Relaxed point defects in Al6Ge5 (R-3c)

Each is one defect in a periodic cell, named by the atoms that it adds and removes. Nearby atoms may have rearranged, and its site needn't be the most stable one. Unless it was free, the lattice is the bulk crystal's, which may come from another functional.

One interstitial H atom (Al36Ge30H, charge +1), loosely relaxed in r2SCAN:
67
Lattice="5.728 -9.9212 0 -5.728 -9.9212 0 0 0 -11.6663" pbc="T T T"
Ge 0.001 -13.225 -11.355
Al -1.799 -14.833 -10.751
Al 2.296 -14.009 -10.777
Al -0.468 -10.842 -10.765
Ge 1.752 -16.545 -10.683
Ge -3.671 -13.042 -10.655
Ge 2.066 -10.092 -10.71
Al -0.466 -2.775 -10.714
Al -3.355 -9.16 -10.63
Al 3.843 -8.223 -10.63
H -0.549 -1.152 -10.275
Ge 0.048 -19.538 -9.859
Ge 0.039 -6.614 -9.448
Al 1.822 -8.235 -8.792
Al -2.249 -7.373 -8.819
Al 1.864 -11.626 -8.7
Ge -1.699 -9.921 -8.732
Ge 3.694 -6.402 -8.704
Al 0.58 -4.271 -8.744
Ge -1.973 -3.498 -8.748
Al 0.529 -15.606 -8.649
Al -2.243 -12.461 -8.6
Ge 0.07 -13.224 -8.041
Ge -0.003 -19.815 -7.4
Al -0.509 -17.427 -6.869
Al 3.928 -11.542 -6.893
Al -3.401 -10.647 -6.891
Ge 2.047 -9.764 -6.783
Ge -3.684 -6.817 -6.809
Ge 1.793 -3.267 -6.753
Al -0.459 -8.982 -6.694
Al 2.302 -5.824 -6.672
Al -1.794 -5.028 -6.737
Ge 0.02 -6.609 -6.079
Ge 0.069 -13.233 -5.545
Al 0.537 -10.841 -4.96
Al 1.858 -14.875 -4.941
Al -2.22 -13.978 -4.904
Ge 3.732 -13.06 -4.868
Ge -1.967 -10.085 -4.856
Ge -1.713 -16.524 -4.833
Al -3.886 -8.338 -4.781
Al 3.479 -9.147 -4.749
Al 0.52 -2.355 -4.749
Ge -5.688 -9.915 -4.113
Ge -0.006 -6.621 -3.592
Al -1.8 -8.228 -2.984
Al 2.307 -7.348 -3.014
Al -0.501 -4.253 -3.024
Ge -3.696 -13.398 -2.927
Al 2.232 -12.423 -2.941
Ge 1.769 -9.883 -2.908
Ge -3.705 -6.472 -2.907
Al -0.453 -15.59 -2.807
Al -1.79 -11.624 -2.841
Ge 0.009 -13.219 -2.176
Ge -5.703 -9.944 -1.624
Al 0.514 -17.475 -1.069
Al 3.451 -10.717 -1.072
Al -3.875 -11.542 -1.049
Ge -1.975 -9.753 -0.963
Ge 3.743 -6.744 -0.987
Ge -1.815 -3.355 -1.044
Al 0.547 -8.968 -0.873
Al -2.283 -5.898 -0.875
Al 1.844 -4.983 -0.902
Ge 0.045 -6.593 -0.273

One interstitial H atom (Al36Ge30H, charge -1), loosely relaxed in r2SCAN:
67
Lattice="5.728 -9.9212 0 -5.728 -9.9212 0 0 0 -11.6663" pbc="T T T"
Ge -0.039 -13.25 -11.349
Al -1.847 -14.865 -10.772
Al 2.287 -14.008 -10.758
Al -0.498 -10.85 -10.787
Ge 1.744 -16.548 -10.723
Ge -3.703 -13.069 -10.714
Ge 2.032 -10.111 -10.714
Al -3.432 -9.161 -10.623
Al 3.91 -8.317 -10.619
Al -0.485 -2.389 -10.566
Ge -5.725 -9.915 -10.028
Ge 0.021 -6.61 -9.482
Al 0.564 -4.252 -8.858
Ge -1.725 -9.916 -8.758
Al 1.802 -8.237 -8.845
Al -2.26 -7.371 -8.832
Al 0.539 -15.61 -8.673
Al -2.146 -12.482 -8.746
Ge 3.726 -6.469 -8.748
Ge -1.975 -3.492 -8.737
Al 1.946 -11.584 -8.627
Ge 0.143 -13.214 -8.064
Ge 5.678 -9.879 -7.549
Al -3.453 -10.697 -6.961
Al -0.469 -17.446 -6.885
Ge -3.739 -13.257 -6.937
Ge 1.987 -9.739 -6.809
Ge -3.676 -6.763 -6.812
Al 2.28 -5.879 -6.754
Al 4.023 -11.563 -6.739
Al -0.494 -8.927 -6.717
Al -1.862 -4.889 -6.616
H -0.379 -2.652 -6.475
Ge -0.038 -6.539 -6.094
Ge 0.009 -13.229 -5.58
Al -2.268 -14.03 -4.963
Al 0.499 -10.84 -4.989
Al 0.45 -2.44 -4.995
Ge -1.744 -16.567 -4.856
Al 1.736 -14.894 -4.87
Ge -2.005 -10.082 -4.912
Al 3.419 -9.179 -4.783
Al -3.92 -8.356 -4.84
Ge 3.482 -13.02 -4.715
Ge 0.002 -0.064 -4.251
Ge -0.05 -6.586 -3.594
Al -0.566 -4.184 -3.073
Al -1.829 -8.237 -3.004
Al 2.253 -7.387 -3.016
Ge 1.974 -3.497 -3.014
Al -1.873 -11.625 -2.89
Ge 1.732 -9.937 -2.924
Ge -3.761 -6.527 -2.881
Al -0.517 -15.634 -2.802
Al 2.153 -12.512 -2.692
Ge -0.131 -13.251 -2.163
Ge -0.011 -0.061 -1.749
Al 0.476 -17.536 -1.077
Al -3.93 -11.575 -1.094
Al 3.447 -10.719 -1.053
Ge -2.03 -9.77 -0.976
Ge 3.713 -6.807 -0.984
Al 1.829 -5.01 -0.965
Al 0.507 -8.992 -0.905
Al -2.285 -5.861 -0.894
Ge -1.724 -3.335 -0.945
Ge 0.031 -6.612 -0.305

One interstitial H atom (Al36Ge30H, atomic moments summing to 0.5 μB), loosely relaxed in r2SCAN:
67
Lattice="5.728 -9.9212 0 -5.728 -9.9212 0 0 0 -11.6663" pbc="T T T"
Ge -0.07 -13.24 -11.334
Al -1.863 -14.884 -10.778
Al 2.269 -13.976 -10.771
Al -0.518 -10.826 -10.808
Ge 1.712 -16.52 -10.716
Ge -3.711 -13.071 -10.749
Ge 2.017 -10.128 -10.72
Al -3.452 -9.135 -10.619
Al 3.893 -8.326 -10.627
Al -0.482 -2.387 -10.579
Ge 5.72 -9.918 -10.012
Ge 0.027 -6.638 -9.473
Al -2.127 -12.41 -8.852
Al -2.283 -7.326 -8.852
Al 0.584 -4.275 -8.896
Ge -1.724 -9.868 -8.756
Al 1.8 -8.278 -8.84
Ge -1.956 -3.511 -8.754
Al 0.48 -15.61 -8.676
Al 1.927 -11.633 -8.654
Ge 3.685 -6.469 -8.739
Ge 0.095 -13.222 -8.053
Ge 5.722 -9.922 -7.524
Ge -3.739 -13.232 -6.951
Al -0.503 -17.481 -6.899
Al -3.406 -10.687 -6.947
Al 4.045 -11.63 -6.799
Ge 2.038 -9.786 -6.808
Ge -3.711 -6.775 -6.834
Al -0.45 -8.946 -6.716
Al 2.265 -5.876 -6.731
Al -1.865 -4.939 -6.654
H -0.156 -2.792 -6.366
Ge -0.039 -6.556 -6.083
Ge -0.009 -13.223 -5.57
Al 0.514 -10.847 -4.985
Ge -1.745 -16.57 -4.861
Al 1.739 -14.886 -4.91
Al -2.273 -14.035 -4.925
Ge -1.986 -10.072 -4.899
Al 0.46 -2.404 -4.853
Al 3.423 -9.195 -4.763
Al -3.9 -8.337 -4.843
Ge 3.517 -13.026 -4.743
Ge -5.712 -9.939 -4.23
Ge -0.048 -6.597 -3.588
Al -1.833 -8.233 -3.002
Al 2.258 -7.385 -3.021
Al -0.59 -4.212 -3.036
Ge 1.976 -3.49 -2.993
Ge 1.976 -16.41 -2.901
Al -1.86 -11.607 -2.88
Ge 1.723 -9.926 -2.92
Al -0.516 -15.622 -2.806
Al 2.153 -12.496 -2.718
Ge -0.122 -13.241 -2.159
Ge -0.01 -0.032 -1.735
Al 0.482 -17.508 -1.083
Al -3.938 -11.552 -1.098
Al 3.442 -10.696 -1.069
Ge -2.052 -9.748 -0.972
Ge 3.708 -6.805 -0.988
Al 1.808 -5.026 -0.973
Al 0.496 -8.974 -0.912
Al -2.303 -5.852 -0.88
Ge -1.752 -3.316 -0.946
Ge 0.011 -6.606 -0.29
